Relaxed point defects in ScMgHfN3 (P3112)

Each is one defect in a periodic cell, named by the atoms that it adds and removes. Nearby atoms may have rearranged, and its site needn't be the most stable one. Unless it was free, the lattice is the bulk crystal's, which may come from another functional.

One N vacancy (Hf12Mg12N35Sc12), relaxed in r2SCAN:
71
Lattice="-5.4844 0 7.7597 -10.9689 0 0 16.4533 -9.4993 0" pbc="T T T"
Sc 6.414 -8.98 0.003
Sc 11.842 -9.026 0.044
Mg 0.881 -5.749 0.045
Sc -1.832 -4.217 0.002
Hf 0.927 -2.623 0.002
Mg -7.317 -1.061 0.002
Mg -1.832 -1.036 -0.001
Hf 3.756 -7.367 0.052
N 8.226 -8.877 1.301
N 13.711 -8.861 1.272
N 5.476 -7.421 1.285
N 10.972 -7.424 1.288
N 2.739 -5.849 1.27
N 8.226 -5.841 1.299
N -0.001 -4.127 1.294
N 5.484 -4.126 1.296
N -2.744 -2.671 1.296
N 2.743 -2.67 1.295
N -5.483 -1.085 1.293
N 0.003 -1.091 1.299
Sc 4.575 -8.985 2.597
Sc 10.065 -8.971 2.587
Hf 1.811 -7.38 2.577
Hf 7.314 -7.376 2.606
Mg -0.91 -5.794 2.584
Mg 4.569 -5.796 2.596
Sc -3.656 -4.219 2.577
Sc 1.83 -4.218 2.59
Hf -6.416 -2.647 2.583
Hf -0.932 -2.62 2.585
Mg -9.147 -1.062 2.576
Mg -3.659 -1.064 2.594
N 11.916 -8.955 3.877
N 6.433 -8.945 3.902
N 3.575 -7.434 3.875
N 9.046 -7.444 3.9
N 0.942 -5.787 3.877
N 6.431 -5.794 3.891
N -1.8 -4.209 3.884
N 3.686 -4.205 3.875
N -4.655 -2.686 3.88
N 0.831 -2.687 3.881
N -7.289 -1.033 3.892
N -1.801 -1.037 3.877
Hf 8.258 -9.07 5.13
Mg 5.421 -7.387 5.132
Sc -2.715 -5.738 5.133
Hf 2.732 -8.989 5.17
Mg -0.016 -7.393 5.176
Sc 2.734 -5.805 5.17
Hf -5.483 -4.244 5.179
Hf 0.013 -4.233 5.17
Mg -8.223 -2.659 5.178
Mg -2.739 -2.631 5.173
Sc -5.467 -1.062 5.176
Sc -10.971 -1.046 5.184
N 4.549 -8.947 6.471
N 10.01 -8.946 6.467
N 1.912 -7.437 6.468
N -0.958 -5.795 6.464
N 4.542 -5.789 6.468
N -3.687 -4.215 6.464
N 1.797 -4.203 6.468
N -6.315 -2.687 6.467
N -0.83 -2.685 6.467
N -9.17 -1.023 6.47
N -3.681 -1.041 6.467
Sc -1.839 -4.227 7.75
Hf 3.674 -7.376 7.758
Mg 0.934 -5.801 7.757
Hf -10.038 -2.643 7.757
